Relaxed structures from a DFT study of these cases:
- interstitial C in PtAl2 (Fm-3m)
- off-center C on Al's site in PtAl2 (Fm-3m)
- C on Pt's site in PtAl2 (Fm-3m)

They can include metastable forms and reference structures, such as a clean host or a free molecule. Learned potentials proposed many of the starting structures, and made any amorphous part.

A periodic cell (Al128CPt64), relaxed in r2SCAN:
193
Lattice="0 11.8118 11.8118 11.8118 0 11.8118 11.8118 11.8118 0" pbc="T T T"
Pt 5.851 5.879 0.054
Al 1.474 1.431 1.474
Al 4.386 4.334 1.52
Al 7.396 7.377 1.486
Al 10.332 10.321 1.474
C 2.953 4.689 2.953
Pt 11.803 8.849 2.953
Pt 8.854 11.802 2.953
Pt 11.772 14.708 2.953
Al 4.432 1.431 4.432
Al 1.52 4.334 4.386
Al 4.386 4.334 4.386
Al 7.369 4.424 4.418
Al 7.396 7.377 4.42
Al 10.333 7.375 4.432
Al 10.332 10.321 4.431
Al 13.286 10.316 4.432
Al 13.285 13.243 4.432
Al 10.321 13.263 4.448
Al 7.396 10.354 4.462
Al 4.566 7.57 4.566
Pt 8.85 2.959 5.911
Pt 0.054 5.879 5.851
Pt 5.851 5.879 5.851
Pt 8.856 8.845 5.915
Pt 14.765 8.849 5.914
Pt 11.806 11.791 5.912
Pt 14.765 14.708 5.946
Pt 8.868 14.771 5.911
Al 7.382 1.468 7.382
Al 4.418 4.424 7.369
Al 7.365 4.445 7.365
Al 10.332 4.433 7.386
Al 7.356 7.348 7.356
Al 1.486 7.377 7.396
Al 4.42 7.377 7.396
Al 10.333 7.37 7.385
Al 13.286 7.375 7.384
Al 7.384 10.333 7.384
Al 10.329 10.327 7.389
Al 13.286 10.321 7.386
Al 16.243 10.321 7.386
Al 4.462 10.354 7.396
Al 7.395 13.302 7.395
Al 10.335 13.28 7.382
Al 13.27 13.263 7.397
Al 16.26 13.263 7.397
Al 13.3 16.236 7.369
Al 10.353 16.257 7.365
Pt 5.911 2.959 8.85
Pt 11.807 14.771 8.85
Pt 11.807 2.959 8.868
Pt 8.859 5.904 8.859
Pt 5.915 8.845 8.856
Pt 11.803 8.845 8.861
Pt 2.953 11.802 8.854
Pt 8.859 11.808 8.859
Pt 14.765 11.802 8.864
Pt 5.911 14.771 8.868
Pt 8.859 17.715 8.859
Pt 14.765 17.712 8.863
Pt 11.803 20.656 8.856
Al 10.335 1.468 10.335
Al 7.386 4.433 10.332
Al 13.3 4.424 10.349
Al 4.432 7.375 10.333
Al 7.385 7.37 10.333
Al 13.298 7.377 10.322
Al 16.232 7.377 10.322
Al 1.474 10.321 10.332
Al 4.431 10.321 10.332
Al 7.389 10.327 10.329
Al 10.334 10.333 10.334
Al 19.196 10.333 10.334
Al 13.256 10.354 10.322
Al 16.274 10.354 10.322
Al 4.448 13.263 10.321
Al 7.382 13.28 10.335
Al 10.322 13.302 10.322
Al 13.291 13.301 10.329
Al 16.238 13.301 10.329
Al 19.207 13.302 10.322
Al 10.332 16.245 10.332
Al 13.284 16.243 10.33
Al 16.246 16.243 10.33
Al 10.333 19.181 10.333
Al 13.286 19.187 10.333
Al 10.353 4.445 10.353
Al 10.361 7.348 10.361
Al 7.365 16.257 10.353
Pt 8.868 2.959 11.807
Pt 2.953 8.849 11.803
Pt 8.861 8.845 11.803
Pt 14.765 8.929 11.771
Pt 5.912 11.791 11.806
Pt 11.798 11.847 11.798
Pt 17.731 11.847 11.798
Pt 2.953 14.708 11.772
Pt 8.85 14.771 11.807
Pt 14.765 14.776 11.802
Pt 11.815 17.712 11.815
Pt 17.714 17.712 11.815
Pt 8.856 20.656 11.803
Pt 11.806 23.603 11.806
Pt 11.866 5.879 11.866
Al 13.152 7.57 13.152
Al 16.378 7.57 13.152
Al 13.332 4.334 13.332
Al 10.349 4.424 13.3
Al 7.384 7.375 13.286
Al 10.322 7.377 13.298
Al 4.432 10.316 13.286
Al 7.386 10.321 13.286
Al 10.322 10.354 13.256
Al 13.284 10.409 13.284
Al 16.246 10.409 13.284
Al 19.208 10.354 13.256
Al 4.432 13.243 13.285
Al 7.397 13.263 13.27
Al 10.329 13.301 13.291
Al 13.282 13.316 13.282
Al 16.247 13.316 13.282
Al 19.2 13.301 13.291
Al 22.133 13.263 13.27
Al 7.369 16.236 13.3
Al 10.33 16.243 13.284
Al 13.29 16.244 13.29
Al 16.239 16.244 13.29
Al 19.2 16.243 13.284
Al 10.333 19.187 13.286
Al 13.288 19.193 13.288
Al 16.241 19.193 13.288
Al 13.286 22.128 13.286
Pt 14.765 6.669 14.765
Pt 5.914 8.849 14.765
Pt 11.771 8.929 14.765
Pt 17.759 8.929 14.765
Pt 8.864 11.802 14.765
Pt 14.765 11.848 14.765
Pt 5.946 14.708 14.765
Pt 11.802 14.776 14.765
Pt 17.728 14.776 14.765
Pt 8.863 17.712 14.765
Pt 14.765 17.723 14.765
Pt 20.666 17.712 14.765
Pt 14.765 23.595 14.765
Al 10.322 7.377 16.232
Al 7.386 10.321 16.243
Al 13.284 10.409 16.246
Al 16.246 10.409 16.246
Al 10.329 13.301 16.238
Al 13.282 13.316 16.247
Al 16.247 13.316 16.247
Al 19.2 13.301 16.238
Al 10.33 16.243 16.246
Al 13.29 16.244 16.239
Al 16.239 16.244 16.239
Al 19.2 16.243 16.246
Al 22.161 16.236 16.229
Al 13.288 19.193 16.241
Al 16.241 19.193 16.241
Al 19.196 19.187 16.244
Al 16.244 22.128 16.244
Al 10.322 10.354 16.274
Al 7.397 13.263 16.26
Al 13.152 7.57 16.378
Pt 11.798 11.847 17.731
Pt 17.731 11.847 17.731
Pt 14.765 14.776 17.728
Pt 11.815 17.712 17.714
Pt 17.714 17.712 17.714
Pt 20.673 20.656 17.727
Pt 17.724 23.603 17.724
Pt 14.765 8.929 17.759
Al 10.334 10.333 19.196
Al 13.256 10.354 19.208
Al 10.322 13.302 19.207
Al 13.291 13.301 19.2
Al 16.238 13.301 19.2
Al 13.284 16.243 19.2
Al 16.246 16.243 19.2
Al 19.198 16.245 19.198
Al 16.244 19.187 19.196
Al 19.197 19.181 19.197
Al 22.173 19.16 19.168
Al 19.201 22.138 19.201
Pt 14.765 17.712 20.666
Pt 17.727 20.656 20.673
Pt 20.671 23.62 20.671
Al 13.27 13.263 22.133
Al 22.141 22.138 22.141
Al 16.229 16.236 22.161
Al 19.168 19.16 22.173

A periodic cell (Al127CPt64), relaxed in r2SCAN:
192
Lattice="0 11.8118 11.8118 11.8118 0 11.8118 11.8118 11.8118 0" pbc="T T T"
Pt 5.876 5.876 0.004
Pt 8.889 8.888 0.004
Pt 0.157 0.2 0.157
Pt 2.753 2.796 0.157
C 1.079 1.874 1.079
Al 7.38 7.385 1.45
Al 4.392 4.375 1.46
Al 10.39 10.372 1.46
Pt 0.157 2.796 2.753
Pt 8.853 5.912 2.942
Pt 5.903 2.956 2.951
Pt 11.809 8.862 2.951
Al 4.449 1.495 4.449
Al 1.46 4.375 4.392
Al 4.429 4.436 4.429
Al 7.382 4.433 4.427
Al 4.42 7.382 4.42
Al 7.379 7.386 4.422
Al 10.332 7.383 4.427
Al 7.382 10.345 4.42
Al 10.329 10.336 4.429
Al 13.269 10.316 4.449
Al 13.328 13.248 4.443
Al 10.39 13.305 4.392
Pt 8.854 2.95 5.904
Pt 2.951 2.956 5.903
Pt 0.004 5.876 5.876
Pt 5.902 5.913 5.902
Pt 11.815 5.911 5.904
Pt 8.852 8.863 5.902
Pt 11.809 11.813 5.903
Pt 8.889 14.761 5.876
Al 7.394 1.46 7.394
Al 4.427 4.433 7.382
Al 7.376 4.429 7.376
Al 10.325 4.439 7.372
Al 1.45 7.385 7.38
Al 4.422 7.386 7.379
Al 7.378 7.387 7.378
Al 10.336 7.389 7.376
Al 13.305 7.37 7.394
Al 4.42 10.345 7.382
Al 7.379 10.342 7.379
Al 10.332 10.337 7.382
Al 13.291 10.333 7.38
Al 16.254 10.323 7.393
Al 7.38 13.315 7.38
Al 10.338 13.293 7.375
Al 13.286 13.291 7.385
Al 16.244 13.286 7.38
Al 10.337 16.239 7.37
Al 13.284 16.239 7.375
Pt 11.802 2.963 8.837
Pt 5.904 2.95 8.854
Pt 2.942 5.912 8.853
Pt 8.852 5.913 8.852
Pt 0.004 8.888 8.889
Pt 5.902 8.863 8.852
Pt 11.815 8.861 8.854
Pt 8.853 11.823 8.853
Pt 14.767 11.809 8.853
Pt 5.876 14.761 8.889
Pt 11.811 14.765 8.864
Pt 8.859 17.718 8.859
Al 10.346 1.496 10.346
Al 7.372 4.439 10.325
Al 10.329 4.436 10.329
Al 13.269 4.419 10.346
Al 4.427 7.383 10.332
Al 7.376 7.389 10.336
Al 10.325 7.393 10.325
Al 13.291 7.386 10.333
Al 16.24 7.366 10.343
Al 4.429 10.336 10.329
Al 7.382 10.337 10.332
Al 10.329 10.337 10.329
Al 13.289 10.338 10.332
Al 16.245 10.332 10.331
Al 19.21 10.336 10.343
Al 7.375 13.293 10.338
Al 10.333 13.29 10.333
Al 13.29 13.286 10.332
Al 16.239 13.288 10.332
Al 19.19 13.285 10.333
Al 7.37 16.239 10.337
Al 10.332 16.244 10.332
Al 13.286 16.243 10.333
Al 16.239 16.247 10.329
Al 10.337 19.206 10.337
Al 13.284 19.201 10.338
Al 1.46 10.372 10.39
Al 4.392 13.305 10.39
Pt 8.837 2.963 11.802
Pt 5.904 5.911 11.815
Pt 11.802 5.927 11.802
Pt 2.951 8.862 11.809
Pt 8.854 8.861 11.815
Pt 14.767 8.865 11.811
Pt 5.903 11.813 11.809
Pt 11.809 11.812 11.809
Pt 17.712 11.809 11.811
Pt 8.864 14.765 11.811
Pt 14.765 14.767 11.809
Pt 11.811 17.713 11.811
Al 10.346 4.419 13.269
Al 13.267 4.518 13.267
Al 7.394 7.37 13.305
Al 10.333 7.386 13.291
Al 13.284 7.407 13.284
Al 16.236 7.372 13.289
Al 4.449 10.316 13.269
Al 7.38 10.333 13.291
Al 10.332 10.338 13.289
Al 13.288 10.342 13.288
Al 16.241 10.335 13.29
Al 19.204 10.341 13.289
Al 4.443 13.248 13.328
Al 7.385 13.291 13.286
Al 10.332 13.286 13.29
Al 13.29 13.287 13.29
Al 16.235 13.289 13.288
Al 19.169 13.293 13.284
Al 22.059 13.31 13.267
Al 7.375 16.239 13.284
Al 10.333 16.243 13.286
Al 13.29 16.244 13.29
Al 16.239 16.244 13.289
Al 19.19 16.243 13.291
Al 10.338 19.201 13.284
Al 13.286 19.191 13.286
Al 16.244 19.196 13.291
Al 13.328 22.134 13.328
Pt 14.754 5.892 14.754
Pt 11.811 8.865 14.767
Pt 17.72 8.857 14.756
Pt 8.853 11.809 14.767
Pt 14.767 11.81 14.767
Pt 20.685 11.822 14.754
Pt 11.809 14.767 14.765
Pt 17.712 14.766 14.767
Pt 14.767 17.724 14.767
Pt 20.702 17.686 14.768
Pt 17.719 20.669 14.771
Pt 14.832 23.556 14.832
Al 10.343 7.366 16.24
Al 13.289 7.372 16.236
Al 10.331 10.332 16.245
Al 13.29 10.335 16.241
Al 16.244 10.332 16.244
Al 7.38 13.286 16.244
Al 10.332 13.288 16.239
Al 13.288 13.289 16.235
Al 16.241 13.287 16.241
Al 19.204 13.287 16.236
Al 10.329 16.247 16.239
Al 13.289 16.244 16.239
Al 16.245 16.245 16.245
Al 19.21 16.234 16.24
Al 22.236 16.152 16.16
Al 13.291 19.196 16.244
Al 19.207 19.181 16.239
Al 7.393 10.323 16.254
Al 16.254 19.183 16.254
Al 16.259 22.129 16.259
Pt 14.755 8.857 17.72
Pt 11.811 11.809 17.712
Pt 17.72 11.821 17.72
Pt 14.767 14.766 17.712
Pt 17.729 17.703 17.729
Pt 14.771 20.669 17.719
Pt 20.685 20.659 17.729
Pt 17.719 23.617 17.719
Al 10.343 10.336 19.21
Al 13.289 10.341 19.204
Al 10.333 13.285 19.19
Al 13.284 13.293 19.169
Al 16.236 13.287 19.204
Al 13.291 16.243 19.19
Al 16.24 16.234 19.21
Al 19.202 16.212 19.202
Al 16.239 19.181 19.207
Al 19.198 19.19 19.198
Al 22.177 19.187 19.202
Al 19.207 22.149 19.207
Pt 14.754 11.822 20.685
Pt 14.768 17.686 20.702
Pt 17.729 20.659 20.685
Pt 20.702 23.62 20.702
Al 13.267 13.31 22.059
Al 16.16 16.152 22.236
Al 19.202 19.187 22.177
Al 22.236 22.229 22.236

A periodic cell (Al127CPt64), relaxed in r2SCAN:
192
Lattice="0 11.8118 11.8118 11.8118 0 11.8118 11.8118 11.8118 0" pbc="T T T"
Pt 5.851 5.851 0.012
Pt 0.149 0.149 0.138
Pt 2.38 2.38 0.573
Al 7.379 7.379 1.439
Al 4.341 4.341 1.46
Al 10.363 10.363 1.474
C 1.183 1.183 1.77
Pt 2.815 0.149 2.804
Pt 0.149 2.815 2.804
Pt 8.854 5.911 2.943
Pt 5.911 8.854 2.943
Al 4.418 1.474 4.406
Al 1.474 4.418 4.406
Al 4.439 4.439 4.425
Al 7.386 4.43 4.431
Al 4.43 7.386 4.431
Al 7.384 7.384 4.423
Al 10.335 7.38 4.43
Al 7.38 10.335 4.43
Al 10.338 10.338 4.426
Al 13.291 10.363 4.401
Al 10.363 13.291 4.401
Al 13.276 13.276 4.484
Pt 8.854 2.943 5.911
Pt 2.95 2.95 5.883
Pt 5.909 5.909 5.909
Pt 11.822 5.911 5.91
Pt 2.943 8.854 5.911
Pt 8.861 8.861 5.903
Pt 5.911 11.822 5.91
Pt 11.812 11.812 5.911
Pt 17.694 11.809 5.884
Pt 11.809 17.694 5.884
Al 7.382 1.449 7.383
Al 4.426 4.426 7.379
Al 7.383 4.425 7.381
Al 10.334 4.43 7.379
Al 1.449 7.382 7.383
Al 4.425 7.383 7.381
Al 7.385 7.385 7.379
Al 10.342 7.384 7.381
Al 13.326 7.379 7.386
Al 4.43 10.334 7.379
Al 7.384 10.342 7.381
Al 10.335 10.335 7.384
Al 13.294 10.336 7.377
Al 16.245 10.332 7.373
Al 7.379 13.326 7.386
Al 10.336 13.294 7.377
Al 13.291 13.291 7.397
Al 16.24 13.291 7.373
Al 10.332 16.245 7.373
Al 13.291 16.24 7.373
Pt 5.91 2.948 8.855
Pt 2.948 5.91 8.855
Pt 8.856 5.909 8.855
Pt 14.753 5.851 8.914
Pt 5.909 8.856 8.855
Pt 11.822 8.854 8.854
Pt 8.854 11.822 8.854
Pt 14.77 11.815 8.86
Pt 20.692 11.809 8.882
Pt 5.851 14.753 8.914
Pt 11.815 14.77 8.86
Pt 11.809 20.692 8.882
Al 10.359 1.474 10.347
Al 7.386 4.426 10.339
Al 10.34 4.439 10.326
Al 4.426 7.386 10.339
Al 7.383 7.383 10.339
Al 10.334 7.386 10.335
Al 13.293 7.381 10.336
Al 16.235 7.383 10.341
Al 4.439 10.34 10.326
Al 7.386 10.334 10.335
Al 10.329 10.329 10.33
Al 13.292 10.337 10.332
Al 16.245 10.336 10.331
Al 19.203 10.332 10.332
Al 1.474 10.359 10.347
Al 7.381 13.293 10.336
Al 10.337 13.292 10.332
Al 13.29 13.29 10.338
Al 16.244 13.293 10.333
Al 19.204 13.291 10.337
Al 7.383 16.235 10.341
Al 10.336 16.245 10.331
Al 13.293 16.244 10.333
Al 16.248 16.248 10.329
Al 10.332 19.203 10.332
Al 13.291 19.204 10.337
Al 13.305 4.341 10.423
Al 4.341 13.305 10.423
Pt 8.882 2.95 11.815
Pt 5.91 5.91 11.816
Pt 11.824 5.908 11.801
Pt 2.95 8.882 11.815
Pt 8.854 8.854 11.821
Pt 14.767 8.867 11.81
Pt 5.908 11.824 11.801
Pt 11.81 11.81 11.807
Pt 17.717 11.815 11.807
Pt 8.867 14.767 11.81
Pt 14.768 14.768 11.808
Pt 11.815 17.717 11.807
Al 10.359 4.418 13.291
Al 13.269 4.551 13.307
Al 7.382 7.382 13.315
Al 10.34 7.374 13.286
Al 13.291 7.412 13.286
Al 16.241 7.381 13.284
Al 7.374 10.34 13.286
Al 10.333 10.333 13.288
Al 13.289 10.342 13.287
Al 16.245 10.337 13.285
Al 19.2 10.336 13.283
Al 4.418 10.359 13.291
Al 4.551 13.269 13.307
Al 7.412 13.291 13.286
Al 10.342 13.289 13.287
Al 13.291 13.291 13.286
Al 16.239 13.29 13.286
Al 19.18 13.291 13.285
Al 22.092 13.276 13.3
Al 7.381 16.241 13.284
Al 10.337 16.245 13.285
Al 13.29 16.239 13.286
Al 16.244 16.244 13.284
Al 19.204 16.24 13.285
Al 10.336 19.2 13.283
Al 13.291 19.18 13.285
Al 16.24 19.204 13.285
Al 13.276 22.092 13.3
Pt 14.775 5.908 14.752
Pt 11.81 8.863 14.767
Pt 8.863 11.81 14.767
Pt 14.769 11.81 14.767
Pt 20.665 11.812 14.764
Pt 5.908 14.775 14.752
Pt 11.81 14.769 14.767
Pt 17.717 14.77 14.762
Pt 14.77 17.717 14.762
Pt 20.692 17.694 14.767
Pt 11.812 20.665 14.764
Pt 17.694 20.692 14.767
Al 10.336 7.37 16.24
Al 13.29 7.374 16.237
Al 7.37 10.336 16.24
Al 10.328 10.328 16.249
Al 13.289 10.333 16.244
Al 16.246 10.329 16.247
Al 7.374 13.29 16.237
Al 10.333 13.289 16.244
Al 13.289 13.289 16.235
Al 16.245 13.292 16.239
Al 19.2 13.294 16.24
Al 10.329 16.246 16.247
Al 13.292 16.245 16.239
Al 16.245 16.245 16.241
Al 19.203 16.245 16.244
Al 22.235 16.169 16.153
Al 13.294 19.2 16.24
Al 16.245 19.203 16.244
Al 19.192 19.192 16.23
Al 16.169 22.235 16.153
Pt 11.81 11.81 17.713
Pt 14.767 14.767 17.709
Pt 20.704 14.771 17.684
Pt 17.714 17.714 17.728
Pt 14.771 20.704 17.684
Pt 20.665 20.665 17.724
Al 10.336 10.336 19.207
Al 13.29 10.34 19.203
Al 10.34 13.29 19.203
Al 13.291 13.291 19.164
Al 16.241 13.293 19.196
Al 13.293 16.241 19.196
Al 16.235 16.235 19.194
Al 19.181 16.204 19.207
Al 16.204 19.181 19.207
Al 19.186 19.186 19.203
Al 22.158 19.192 19.197
Al 19.192 22.158 19.197
Pt 14.775 11.824 20.669
Pt 11.824 14.775 20.669
Pt 20.66 17.714 20.674
Pt 17.714 20.66 20.674
Al 13.269 13.269 22.026
Al 16.229 16.229 22.159
Al 19.181 19.181 22.184
Al 22.235 22.235 22.219
Pt 20.704 20.704 23.618

A periodic cell (Al128CPt63), relaxed in r2SCAN:
192
Lattice="0 11.8118 11.8118 11.8118 0 11.8118 11.8118 11.8118 0" pbc="T T T"
C 0 0 0
Pt 2.895 2.895 0
Pt 5.906 5.906 0
Pt 8.917 8.917 0
Al 1.401 1.401 1.401
Al 10.411 10.411 1.401
Al 4.409 4.409 1.451
Al 7.403 7.403 1.451
Pt 2.895 0 2.895
Pt 0 2.895 2.895
Pt 5.893 2.949 2.949
Pt 2.949 5.893 2.949
Pt 8.863 5.919 2.949
Pt 5.919 8.863 2.949
Pt 11.812 8.917 2.895
Pt 8.917 11.812 2.895
Al 4.409 1.451 4.409
Al 1.451 4.409 4.409
Al 4.426 4.426 4.426
Al 7.384 4.428 4.428
Al 4.428 7.384 4.428
Al 7.385 7.385 4.426
Al 10.361 7.403 4.409
Al 10.343 10.343 4.425
Al 13.281 10.343 4.425
Al 7.403 10.361 4.409
Al 10.343 13.281 4.425
Al 13.281 13.281 4.425
Pt 5.906 0 5.906
Pt 2.949 2.949 5.893
Pt 8.863 2.949 5.919
Pt 0 5.906 5.906
Pt 5.906 5.906 5.906
Pt 11.812 5.906 5.906
Pt 2.949 8.863 5.919
Pt 8.863 8.863 5.893
Pt 5.906 11.812 5.906
Pt 11.812 11.812 5.917
Al 7.403 1.451 7.403
Al 4.428 4.428 7.384
Al 7.385 4.426 7.385
Al 10.361 4.409 7.403
Al 1.451 7.403 7.403
Al 4.426 7.385 7.385
Al 7.384 7.384 7.384
Al 10.332 7.376 7.376
Al 13.292 7.376 7.376
Al 7.376 10.332 7.376
Al 10.333 10.333 7.384
Al 13.291 10.333 7.384
Al 16.247 10.332 7.376
Al 4.409 10.361 7.403
Al 7.376 13.292 7.376
Al 10.333 13.291 7.384
Al 13.291 13.291 7.384
Al 16.247 13.292 7.376
Al 10.332 16.247 7.376
Al 13.292 16.247 7.376
Pt 8.917 0 8.917
Pt 5.919 2.949 8.863
Pt 11.812 2.895 8.917
Pt 2.949 5.919 8.863
Pt 8.863 5.893 8.863
Pt 0 8.917 8.917
Pt 5.893 8.863 8.863
Pt 11.812 8.856 8.856
Pt 2.895 11.812 8.917
Pt 8.856 11.812 8.856
Pt 14.767 11.812 8.856
Pt 11.812 14.767 8.856
Al 10.343 4.425 10.343
Al 13.281 4.425 10.343
Al 7.376 7.376 10.332
Al 10.333 7.384 10.333
Al 13.291 7.384 10.333
Al 16.247 7.376 10.332
Al 4.425 10.343 10.343
Al 7.384 10.333 10.333
Al 10.333 10.333 10.333
Al 13.29 10.333 10.333
Al 16.239 10.333 10.333
Al 19.198 10.343 10.343
Al 4.425 13.281 10.343
Al 7.384 13.291 10.333
Al 10.333 13.29 10.333
Al 13.29 13.29 10.333
Al 16.239 13.291 10.333
Al 19.198 13.281 10.343
Al 7.376 16.247 10.332
Al 10.333 16.239 10.333
Al 13.291 16.239 10.333
Al 16.247 16.247 10.332
Al 10.343 19.198 10.343
Al 13.281 19.198 10.343
Al 10.411 1.401 10.411
Al 7.403 4.409 10.361
Al 4.409 7.403 10.361
Al 1.401 10.411 10.411
Pt 8.917 2.895 11.812
Pt 5.906 5.906 11.812
Pt 11.812 5.917 11.812
Pt 2.895 8.917 11.812
Pt 8.856 8.856 11.812
Pt 14.767 8.856 11.812
Pt 5.917 11.812 11.812
Pt 11.812 11.812 11.812
Pt 17.707 11.812 11.812
Pt 8.856 14.767 11.812
Pt 14.767 14.767 11.812
Pt 11.812 17.707 11.812
Al 22.223 13.212 13.212
Al 13.212 22.223 13.212
Al 10.343 4.425 13.281
Al 13.281 4.425 13.281
Al 7.376 7.376 13.292
Al 10.333 7.384 13.291
Al 13.291 7.384 13.291
Al 16.247 7.376 13.292
Al 4.425 10.343 13.281
Al 7.384 10.333 13.291
Al 10.333 10.333 13.29
Al 13.29 10.333 13.29
Al 16.239 10.333 13.291
Al 19.198 10.343 13.281
Al 4.425 13.281 13.281
Al 7.384 13.291 13.291
Al 10.333 13.29 13.29
Al 13.29 13.29 13.29
Al 16.239 13.291 13.291
Al 19.198 13.281 13.281
Al 7.376 16.247 13.292
Al 10.333 16.239 13.291
Al 13.291 16.239 13.291
Al 16.247 16.247 13.292
Al 19.214 16.221 13.262
Al 10.343 19.198 13.281
Al 13.281 19.198 13.281
Al 16.221 19.214 13.262
Pt 11.812 8.856 14.767
Pt 8.856 11.812 14.767
Pt 14.767 11.812 14.767
Pt 11.812 14.767 14.767
Pt 17.73 14.76 14.76
Pt 14.76 17.73 14.76
Pt 20.675 17.705 14.76
Pt 17.705 20.675 14.76
Al 10.332 7.376 16.247
Al 13.292 7.376 16.247
Al 7.376 10.332 16.247
Al 10.333 10.333 16.239
Al 13.291 10.333 16.239
Al 16.247 10.332 16.247
Al 7.376 13.292 16.247
Al 10.333 13.291 16.239
Al 13.291 13.291 16.239
Al 16.247 13.292 16.247
Al 19.214 13.262 16.221
Al 10.332 16.247 16.247
Al 13.292 16.247 16.247
Al 16.24 16.24 16.24
Al 19.197 16.238 16.238
Al 22.173 16.221 16.221
Al 13.262 19.214 16.221
Al 16.238 19.197 16.238
Al 19.196 19.196 16.24
Al 16.221 22.173 16.221
Pt 11.812 11.812 17.707
Pt 14.76 14.76 17.73
Pt 20.675 14.76 17.705
Pt 17.718 17.718 17.718
Pt 14.76 20.675 17.705
Pt 20.675 20.675 17.73
Al 10.343 10.343 19.198
Al 13.281 10.343 19.198
Al 10.343 13.281 19.198
Al 13.281 13.281 19.198
Al 16.221 13.262 19.214
Al 13.262 16.221 19.214
Al 16.238 16.238 19.197
Al 19.196 16.24 19.196
Al 16.24 19.196 19.196
Al 19.197 19.197 19.197
Al 22.173 19.214 19.214
Al 19.214 22.173 19.214
Pt 17.705 14.76 20.675
Pt 14.76 17.705 20.675
Pt 20.675 17.73 20.675
Pt 17.73 20.675 20.675
Al 13.212 13.212 22.223
Al 16.221 16.221 22.173
Al 19.214 19.214 22.173
Al 22.223 22.223 22.223
